Relaxed crystal structures

TcFeRuSi (F-43m), relaxed in r2SCAN:
{"group": "F-43m", "cell": {"a": 5.882}, "sites": [["Fe", "4a", 0, 0, 0], ["Si", "4b", 0.5, 0.5, 0.5], ["Ru", "4c", 0.25, 0.25, 0.25], ["Tc", "4d", 0.75, 0.75, 0.75]]}

CaFeSi (P-6m2), relaxed in r2SCAN:
{"group": "P-6m2", "cell": {"a": 4.072, "c": 4.433}, "sites": [["Ca", "1a", 0, 0, 0], ["Fe", "1d", "1/3", "2/3", 0.5], ["Si", "1f", "2/3", "1/3", 0.5]]}

YFeAlSi2 (P3m1), relaxed in r2SCAN:
{"group": "P3m1", "cell": {"a": 4.014, "c": 6.841}, "sites": [["Y", "1a", 0, 0, 0], ["Si", "1b", "1/3", "2/3", 0.2701], ["Fe", "1b", "1/3", "2/3", 0.6301], ["Si", "1c", "2/3", "1/3", 0.7447], ["Al", "1c", "2/3", "1/3", 0.3845]]}

FeRuSi (P-62m), relaxed in r2SCAN:
{"group": "P-62m", "cell": {"a": 6.645, "c": 3.024}, "sites": [["Fe", "3g", 0.6121, 0, 0.5], ["Ru", "3f", 0.2777, 0, 0], ["Si", "2c", "1/3", "2/3", 0], ["Si", "1b", 0, 0, 0.5]]}

Cr3SiTe3 (R-3m), relaxed in r2SCAN:
{"group": "R-3m", "cell": {"a": 6.063, "c": 14.387}, "sites": [["Cr", "9d", 0.5, 0, 0.5], ["Si", "3b", 0, 0, 0.5], ["Te", "3a", 0, 0, 0], ["Te", "6c", 0, 0, 0.3022]]}

Cr3SiTe4 (Cmmm), relaxed in r2SCAN:
{"group": "Cmmm", "cell": {"a": 7.782, "b": 7.788, "c": 8.181}, "sites": [["Cr", "2a", 0, 0, 0], ["Cr", "4e", 0.25, 0.25, 0], ["Si", "2b", 0.5, 0, 0], ["Te", "8o", 0.2377, 0, 0.2331]]}

Cr3SiTe4 (Cmmm), no spin, relaxed in r2SCAN:
{"group": "Cmmm", "cell": {"a": 7.147, "b": 7.147, "c": 8.277}, "sites": [["Cr", "2a", 0, 0, 0], ["Cr", "4e", 0.25, 0.25, 0], ["Si", "2b", 0.5, 0, 0], ["Te", "8o", 0.2374, 0, 0.2383]]}

Cr3SiTe4 (P6/mmm), no spin, relaxed in r2SCAN:
{"group": "P6/mmm", "cell": {"a": 5.356, "c": 8.576}, "sites": [["Si", "1a", 0, 0, 0], ["Cr", "3f", 0.5, 0, 0], ["Te", "4h", "1/3", "2/3", 0.2455]]}

Fe3Ir4Si (R-3m), relaxed in r2SCAN:
{"group": "R-3m", "cell": {"a": 5.435, "c": 12.471}, "sites": [["Si", "3a", 0, 0, 0], ["Fe", "9e", 0.5, 0, 0], ["Ir", "3b", 0, 0, 0.5], ["Ir", "9d", 0.5, 0, 0.5]]}

Cr3SiTe3 (Cm), relaxed in r2SCAN:
{"group": "Cm", "cell": {"a": 10.051, "b": 6.452, "c": 6.033, "beta": 126.8}, "sites": [["Cr", "2a", 0, 0, 0], ["Cr", "4b", 0.2146, 0.2366, 0.4685], ["Si", "2a", 0.3249, 0, 0.29], ["Te", "2a", 0.4453, 0, 0.01], ["Te", "2a", 0.6591, 0, 0.7496], ["Te", "2a", 0.9487, 0, 0.4894]]}
